Relaxed structures: amorphous Al52La20Si20Hf8 oxide

A learned potential made each cell by melting and quenching, and DFT then relaxed it at 0 K.

A cell of the glass, with its volume free (Al20Hf3La8O64Si8), relaxed in r2SCAN+rVV10:
103
Lattice="11.0963 0 0 0 11.0963 0 0 0 11.0963" pbc="T T T"
O 3.611 1.604 0.054
Hf 8.417 5.121 0.145
La 9.696 10.645 0.391
O 0.51 8.903 0.466
Si 2.112 9.272 0.495
O 7.305 10.183 0.502
O 9.775 3.467 0.818
Si 5.062 1.671 0.931
O 9.606 6.567 0.931
O 2.913 7.958 0.928
O 4.54 5.687 1.005
O 0.547 1.455 1.066
Al 4.6 7.487 1.296
O 1.425 3.862 1.38
O 7.443 4.605 1.744
O 4.983 0.341 1.827
O 2.373 10.271 1.79
O 4.969 2.966 1.861
Al 11.091 2.962 1.887
Si 7.197 9.496 1.95
La 1.841 6.1 2.019
O 8.649 8.714 1.954
O 5.838 8.557 2.128
Al 1.192 0.408 2.327
Al 4.795 4.584 2.343
Al 9.459 7.303 2.605
O 10.881 10.601 2.754
Al 3.697 10.953 2.861
O 3.962 7.236 3.144
O 11.088 7.017 3.202
O 7.363 10.518 3.22
O 2.472 1.07 3.334
Si 7.414 5.121 3.274
O 3.404 4.679 3.438
O 5.844 5.43 3.512
O 8.252 6.461 3.514
O 10.972 2.76 3.647
Al 4.956 8.468 4.019
O 4.32 10.08 4.203
O 7.923 4.02 4.35
Al 10.636 10.128 4.417
Al 4.015 5.966 4.653
O 6.631 8.577 4.722
O 9.189 9.166 4.709
Si 7.698 9.823 4.673
La 3.038 2.716 4.939
Si 10.708 2.137 5.133
O 10.281 0.591 5.155
O 0.743 9.273 5.34
O 2.413 5.864 5.536
O 4.485 7.542 5.544
La 0.29 6.873 5.605
Si 8.69 4.201 5.777
O 9.578 5.522 5.808
O 5.014 5.104 5.936
O 7.432 10.817 5.905
O 5.112 2.264 6.01
O 9.462 2.786 6.01
O 0.873 2.405 6.131
La 6.808 6.787 6.267
O 2.894 0.753 6.437
La 4.993 11.07 6.516
Al 4.934 3.707 7.002
O 7.609 4.408 6.968
Al 1.109 9.563 7.051
O 3.168 3.661 7.215
Al 2.66 5.314 7.231
Al 4.011 7.908 7.276
Al 1.584 1.307 7.418
O 2.724 9.024 7.351
La 9.047 0.495 7.526
O 0.432 11.075 7.623
O 10.97 8.313 7.674
O 5.636 8.414 7.696
O 1.068 5.65 7.788
O 8.33 7.734 7.826
O 7.186 1.944 8.241
O 3.791 6.373 8.186
Al 7.284 3.65 8.513
O 5.603 4.19 8.621
Si 9.741 7.766 8.557
O 4.878 0.261 8.975
O 7.582 10.648 9.015
O 2.139 1.583 9.101
Al 0.52 5.402 9.379
O 10.049 6.332 9.358
Al 6.487 0.866 9.453
O 8.612 3.822 9.648
La 6.842 8.597 9.678
Al 3.337 0.439 9.769
O 0.352 3.661 9.753
O 9.78 1.175 9.864
Hf 4.778 5.683 9.943
O 9.616 8.631 9.976
Al 9.952 2.83 10.248
O 3.161 4.457 10.174
O 6.904 5.878 10.232
O 2.589 10.072 10.301
O 4.973 7.615 10.597
Hf 2.093 2.985 10.719
O 0.982 6.319 10.816
Al 10.723 7.454 10.929
O 6.264 1.725 10.956

A cell of the glass, with its volume free (Al20Hf3La8O62Si7), relaxed in r2SCAN+rVV10:
100
Lattice="10.9281 0 0 0 10.9281 0 0 0 10.9281" pbc="T T T"
O 9.113 5.2 0.029
O 4.266 0.545 0.127
O 4.28 5.705 0.097
O 2.717 8.296 0.159
O 10.492 1.769 0.323
Si 7.782 6.112 0.254
O 1.599 5.507 0.353
Hf 1.039 9.32 0.641
Al 2.984 6.635 0.711
O 9.768 10.047 0.66
Al 9.138 0.755 0.775
Al 5.323 4.558 0.781
O 8.352 7.497 0.915
O 6.888 5.238 1.269
O 1.674 0.078 1.594
La 10.494 6.382 1.644
O 6.068 10.215 1.619
O 3.2 2.468 2.117
La 0.863 2.206 2.187
O 0.97 8.232 2.277
La 3.908 0.113 2.352
O 8.699 0.789 2.486
O 5.074 4.383 2.576
O 3.078 6.499 2.551
O 5.981 7.338 2.604
O 0.617 4.724 3.041
La 7.458 9.153 2.99
O 8.818 5.246 3.149
Si 4.047 3.295 3.189
Al 4.399 7.425 3.34
Hf 6.866 5.596 3.419
Al 2.037 5.58 3.737
O 9.85 7.953 3.736
O 9.786 2.785 3.805
O 4.033 9.052 3.863
Si 9.032 1.37 3.959
O 4.929 2.193 3.974
Al 0.727 8.344 3.992
O 2.931 4.047 4.149
Al 10.192 4.456 4.287
O 1.463 1.543 4.703
O 4.833 6.379 4.705
O 1.269 6.824 4.681
O 7.548 7.132 4.707
O 9.881 0.28 4.755
O 7.613 1.518 4.779
O 1.315 9.67 4.835
Al 6.254 2.654 5.02
O 6.776 4.292 5.006
Si 9.139 7.23 5.011
O 6.22 10.056 4.999
Al 0.577 0.156 5.4
Al 1.944 3.066 5.392
O 9.619 5.741 5.473
Al 4.578 9.547 5.495
O 0.549 4.074 5.629
Al 6.887 0.367 6.069
Si 4.281 6.53 6.225
O 9.514 8.172 6.267
O 2.923 5.651 6.373
O 5.884 1.805 6.496
O 3.131 2.909 6.644
O 4.227 8.127 6.565
O 4.1 10.82 6.631
La 0.629 6.147 7.038
La 7.491 5.418 7.23
O 7.927 10.621 7.199
O 0.384 10.89 7.225
O 5.106 5.63 7.334
Al 4.302 1.627 7.408
Al 8.459 9.021 7.4
O 7.203 7.811 7.644
Al 3.681 4.408 7.65
O 1.265 8.366 7.757
O 9.54 5.559 8.184
Si 0.295 9.556 8.209
O 4.573 3.171 8.547
La 3.294 9.551 8.548
O 3.103 1.067 8.74
O 2.377 5.033 8.723
O 9.72 9.148 8.69
O 8.051 3.434 9.04
O 5.77 1.107 9.106
La 0.891 1.582 9.205
Al 6.552 7.97 9.248
Al 9.483 4.396 9.463
O 0.252 3.904 9.606
O 5.181 8.971 9.598
O 1.022 10.178 9.578
Al 6.872 2.364 9.787
O 6.96 6.359 9.819
Al 4.155 2.083 9.997
O 7.589 9.167 10.049
Si 1.767 4.424 10.083
O 2.486 2.996 10.474
Al 9.235 8.736 10.542
Hf 6.096 10.597 10.57
O 10.754 7.848 10.738
O 7.689 1.081 10.772
O 5.584 3.031 10.901

A cell of the glass, with its volume free (Al19Hf3La7O61Si8), relaxed in r2SCAN+rVV10:
98
Lattice="10.7096 0 0 0 10.7096 0 0 0 10.7096" pbc="T T T"
O 0.469 1.944 0.156
O 8.445 3.979 0.345
O 8.954 10.424 0.5
Al 10.598 0.196 0.64
O 1.931 7.23 0.702
O 4.783 7.983 0.712
O 10.022 6.499 0.866
O 1.153 4.416 1.025
O 7.362 6.632 1.041
Si 4.468 4.146 1.252
O 6.125 4.235 1.271
O 4.151 2.595 1.416
Si 0.619 2.98 1.45
Al 0.941 6.079 1.529
Al 7.468 10.592 1.476
O 6.995 1.582 1.743
Al 6.136 7.706 1.737
La 3.073 9.335 1.689
Hf 7.9 3.405 2.148
Al 8.769 6.513 2.132
O 0.528 0.078 2.256
O 9.928 2.887 2.254
O 7.076 9.063 2.311
O 4.714 10.617 2.265
O 4.029 5.036 2.55
O 1.633 2.409 2.638
O 8.674 5.094 3.136
O 0.741 6.203 3.279
O 5.812 6.902 3.262
O 9.237 7.764 3.345
Si 1.091 1.053 3.386
O 8.52 0.021 3.471
La 5.064 1.599 3.558
Si 5.189 5.49 3.618
Al 8.107 9.069 3.74
O 6.16 4.226 3.94
O 2.381 0.23 4.014
O 8.188 2.716 4.26
Al 10.702 7.416 4.33
O 3.285 8.461 4.319
La 10.506 4.143 4.437
Al 9.025 1.192 4.635
O 0.091 1.536 4.569
O 0.732 8.955 4.614
O 4.186 5.866 4.947
O 3.681 2.86 5.05
Si 2.17 9.559 4.967
O 7.508 8.693 5.31
Al 7.381 3.949 5.389
Si 3.779 7.431 5.524
O 5.83 0.357 5.726
Al 3.409 4.405 5.762
O 10.358 6.584 5.88
O 1.673 4.48 5.961
Al 6.203 9.428 6.205
O 8.807 0.855 6.3
O 9.028 4.068 6.337
O 6.808 5.452 6.256
O 4.975 8.127 6.328
O 2.475 7.064 6.36
O 2.581 10.022 6.409
O 6.331 3.046 6.497
La 2.949 1.516 6.867
Al 6.209 1.431 7.12
La 8.034 7.162 7.139
Hf 1.07 5.951 7.261
O 4.13 4.493 7.391
Al 5.914 4.586 7.569
Si 8.912 0.931 7.893
O 6.784 9.22 7.877
Al 9.437 3.965 8.042
O 4.759 1.149 8.064
O 7.397 1.231 8.407
O 9.816 2.23 8.426
O 0.429 4.251 8.358
O 1.425 0.736 8.608
O 9.398 10.296 8.589
O 6.096 6.21 8.673
O 2.517 6.055 8.822
O 8.727 5.381 8.924
O 0.211 7.089 8.879
O 2.549 8.772 8.92
O 2.559 2.971 9.007
Al 3.33 4.525 9.035
Al 0.863 2.475 9.118
O 6.212 3.641 9.086
La 5.037 8.331 9.156
O 8.359 7.936 9.547
Si 2.093 10.253 9.494
Al 8.098 9.675 9.613
Al 1.767 7.391 9.692
Al 9.537 6.727 9.889
Hf 6.959 5.055 10.249
La 5.332 1.456 10.313
O 3.452 10.651 10.309
O 4.157 4.815 10.54
O 6.607 10.129 10.54
O 1.002 9.802 10.611

A cell of the glass, with its volume free (Al20Hf3La8O62Si7), relaxed in r2SCAN+rVV10:
100
Lattice="10.9798 0 0 0 10.9798 0 0 0 10.9798" pbc="T T T"
O 6.792 6.111 0.112
O 0.882 3.193 0.245
O 9.677 1.167 0.295
O 1.465 5.945 0.316
Al 0.384 1.56 0.417
Si 5.343 6.692 0.553
La 1.132 9.575 0.584
O 4.53 2.273 0.78
Hf 5.755 0.661 0.889
O 8.924 3.604 0.922
O 2.896 8.076 0.956
Al 7.323 8.707 1.238
O 7.404 10.432 1.239
O 4.507 5.599 1.317
O 9.877 9.644 1.266
La 6.15 3.919 1.383
O 5.647 8.064 1.447
O 4.308 10.522 1.54
O 1.023 0.827 1.856
Al 4.095 8.877 1.935
O 10.709 5.003 1.961
Al 1.062 6.196 2.044
O 0.252 7.753 2.147
O 8.352 7.759 2.319
Si 9.514 3.977 2.375
Si 9.823 8.523 2.431
O 6.54 1.632 2.544
O 10.231 2.824 3.33
O 8.27 4.577 3.289
O 2.328 6.197 3.302
Al 0.827 1.633 3.379
O 5.511 4.122 3.576
O 3.588 8.722 3.594
O 1.648 3.18 3.822
O 9.804 8.84 4.023
Si 6.196 1.374 4.115
Si 2.946 7.378 4.268
O 4.621 1.738 4.406
Al 6.993 4.055 4.453
O 10.728 5.611 4.48
O 1.085 0.38 4.587
Al 0.191 3.918 4.57
O 6.282 10.807 4.597
La 3.602 3.962 4.784
La 8.511 6.806 4.758
O 7.192 2.387 5
O 4.127 6.649 5.129
O 1.67 7.935 5.152
La 3.43 0.062 5.371
O 6.785 5.4 5.533
Al 0.681 6.569 5.622
O 6.622 8.276 5.912
La 10.71 9.893 5.861
O 10.907 3.031 6.014
Al 6.949 10.043 6.052
O 2.754 1.988 6.234
O 1.731 5.332 6.3
O 8.589 10.624 6.307
Al 5.149 7.379 6.393
O 8.931 4.909 6.644
O 10.314 7.29 6.562
Al 1.195 2.273 6.95
La 8.879 2.2 7.111
O 3.886 8.376 7.202
Al 7.209 5.2 7.291
O 5.793 10.676 7.255
O 0.097 0.986 7.506
O 5.556 6.092 7.593
O 1.771 10.02 7.599
Al 9.719 6.042 7.722
O 6.941 3.542 7.853
Al 1.604 5.011 8.001
O 1.671 3.304 8.294
Si 2.966 9.111 8.302
O 8.118 6.395 8.455
Si 5.278 0.043 8.74
O 0.126 5.624 8.7
O 4.868 1.635 8.813
Al 0.654 10.912 8.751
O 2.865 5.664 9.028
Al 4.612 5.705 8.976
O 8.481 1.034 9.106
O 3.892 10.219 9.063
Al 6.047 2.889 9.17
O 9.569 3.54 9.389
O 2.145 8.284 9.432
O 10.465 9.889 9.567
O 5.022 4.199 9.714
O 6.26 10.754 10
O 4.555 7.063 10.144
O 1.39 0.707 10.154
La 2.991 2.834 10.229
Al 8.108 6.851 10.155
Al 8.713 2.405 10.409
Hf 8.7 10.486 10.423
Al 2.683 6.944 10.475
O 7.853 8.537 10.522
O 6.941 2.411 10.629
Hf 10.638 4.787 10.624
O 9.566 6.369 10.859

A cell of the glass, with its volume free (Al19Hf3La7O61Si8), relaxed in r2SCAN+rVV10:
98
Lattice="10.7313 0 0 0 10.7313 0 0 0 10.7313" pbc="T T T"
Al 2.31 1.511 0.054
O 10.228 6.08 0.074
Si 9.87 1.737 0.23
O 5.854 6.516 0.216
O 4.046 1.089 0.272
O 7.654 4.381 0.264
O 8.246 8.728 0.514
Al 9.364 4.591 0.622
O 3.304 5.74 0.621
O 2.604 3.289 0.724
Al 9.625 7.678 0.722
O 0.578 1.435 1.021
Al 1.295 9.3 0.983
O 8.559 1.755 1.178
Al 6.982 5.708 1.194
Si 7.061 9.508 1.224
Hf 4.287 7.274 1.573
O 2.53 8.24 1.609
O 8.49 6.419 1.681
O 5.798 8.699 1.787
O 5.716 2.836 2.128
O 9.903 3.983 2.15
O 10.381 8.096 2.291
Al 2.507 3.647 2.472
O 1.232 10.263 2.52
O 5.947 5.448 2.592
O 7.714 10.353 2.567
Si 0.847 1.077 2.674
O 1.504 5.055 2.798
Al 8.445 1.271 2.881
O 2.017 2.086 3.06
Al 9.098 7.248 3.138
Si 5.485 3.989 3.2
Si 0.012 4.682 3.309
O 10.153 1.329 3.36
O 3.836 4.156 3.544
O 3.813 6.878 3.528
La 1.743 8.199 3.843
O 9.907 5.947 3.925
O 7.665 7.782 3.899
Al 7.317 9.468 4.176
O 5.68 9.996 4.23
O 8.046 1.797 4.484
O 0.233 3.834 4.645
O 6.173 3.88 4.635
Al 3.341 5.589 4.642
La 6.577 6.142 5.438
O 10.724 8.275 5.357
O 0.706 0.706 5.47
Hf 9.957 2.319 5.49
O 1.922 6.273 5.474
O 3.394 9.061 5.513
Si 4.901 9.717 5.602
O 8.26 9.692 5.655
O 4.353 5.613 6.089
La 6.354 2.139 6.205
La 10.333 5.929 6.238
O 4.685 0.458 6.253
O 8.714 3.837 6.286
Hf 10.305 9.98 6.27
O 5.865 8.606 6.402
O 8.195 6.985 6.768
O 9.32 1.046 6.927
La 2.543 1.357 7.016
O 0.581 2.97 7.082
O 4.279 3.041 7.053
Al 7.695 8.68 7.139
La 2.926 7.588 7.228
O 6.536 4.657 7.632
Al 4.741 4.643 7.74
O 1.137 9.775 7.691
Al 8.196 4.109 7.956
O 9.302 9.165 7.995
O 7.143 0.018 8.075
O 0.689 7.195 8.301
Al 8.583 0.959 8.459
O 9.856 4.825 8.469
O 4.42 6.346 8.455
O 7.781 2.528 8.696
Al 0.572 3.274 8.791
Al 0.111 8.873 8.799
O 4.644 10.404 8.824
O 6.582 8.429 8.857
Si 6.176 9.998 9.109
O 1.766 2.037 9.217
Al 0.296 5.869 9.322
O 1.67 4.733 9.396
O 4.313 3.978 9.536
Al 5.349 7.318 9.534
O 9.688 0.69 9.769
O 10.182 3.228 10.327
Si 3.039 4.505 10.387
O 4.209 8.416 10.357
Al 3.84 10.15 10.386
O 0.121 8.662 10.536
O 2.111 10.387 10.587
La 6.024 2.472 10.655
O 6.506 10.507 10.685

A cell of the glass, with its volume free (Al20Hf3La8O62Si7), relaxed in r2SCAN+rVV10:
100
Lattice="10.8169 0 0 0 10.8169 0 0 0 10.8169" pbc="T T T"
O 3.157 2.457 0.103
Al 9.31 9.542 0.176
Al 1.422 2.809 0.336
Si 4.872 9.586 0.313
O 8.53 2.097 0.405
Al 5.628 3.841 0.361
Al 9.05 3.894 0.401
O 8.921 7.864 0.377
O 0.062 10.136 0.687
O 5.827 2.129 0.818
Si 10.008 6.78 0.861
O 1.982 8.393 0.944
O 7.288 4.117 0.989
O 4.805 5.27 0.976
O 10.672 3.364 1.107
O 3.697 10.348 1.146
O 6.15 9.19 1.243
O 9.161 5.492 1.321
Hf 10.175 1.228 1.384
O 8.492 10.508 1.391
O 1.439 1.461 1.706
La 6.848 6.583 1.661
Al 7.301 2.227 1.954
Hf 1.703 10.263 2.022
O 10.585 7.207 2.34
Al 1.519 7.419 2.315
Si 7.219 9.974 2.261
La 4.229 1.54 2.482
Al 3.922 5.348 2.508
O 2.318 6.002 2.721
O 6.587 0.549 2.76
O 3.334 3.66 2.77
O 9.033 2.122 2.936
O 7.729 8.711 3.116
O 10.665 0.044 3.186
O 6.455 3.082 3.321
O 5.178 6.277 3.32
O 1.489 8.69 3.544
La 9.613 4.821 3.607
O 2.787 0.032 3.687
O 7.669 5.959 3.938
Al 2.336 3.947 4.164
Al 9.782 1.161 4.277
La 9.706 8.751 4.354
O 0.789 4.409 4.778
Al 6.114 5.967 4.765
Si 6.802 3.043 4.901
O 3.417 5.136 4.95
Al 2.401 9.595 4.892
O 8.656 0.038 4.992
O 8.368 3.368 5.227
O 10.173 6.599 5.312
O 3.628 8.388 5.286
O 6.022 9.599 5.328
O 0.132 1.806 5.413
O 2.985 2.679 5.363
O 5.833 4.275 5.529
O 6.255 1.693 5.568
Al 7.044 0.134 5.72
La 1.789 6.497 5.812
Al 4.126 3.947 6.007
Si 5.067 8.536 6.042
Al 1.753 1.619 6.071
O 1.12 8.725 6.132
O 5.66 6.99 6.154
O 2.365 10.812 6.32
La 9.86 3.661 6.98
Al 9.693 6.864 6.999
O 9.265 8.532 7.038
O 7.532 0.046 7.397
O 8.429 5.767 7.438
O 3.554 4.479 7.55
Al 1.479 9.782 7.465
O 4.76 8.965 7.59
O 0.285 5.953 7.734
O 1.343 2.085 7.789
Al 8.984 10.009 7.885
O 0.016 10.58 8.047
O 4.132 1.293 8.184
O 7.394 3.589 8.213
O 9.511 1.881 8.291
Al 4.186 10.382 8.479
Si 0.144 1.316 8.663
La 4.864 6.245 8.713
Si 7.913 5.005 8.798
O 2.52 9.608 8.916
Hf 3.365 2.939 9.022
O 2.505 6.787 9.116
La 7.102 1.462 9.248
Al 1.102 5.687 9.313
O 5.069 3.852 9.521
O 9.28 4.582 9.604
O 8.676 10.201 9.565
O 1.61 4.065 9.738
O 6.919 5.964 9.651
O 5.318 10.474 9.857
Al 2.612 8.222 10.127
O 0.477 1.531 10.199
O 4.355 8.162 10.496
O 0.351 6.529 10.633
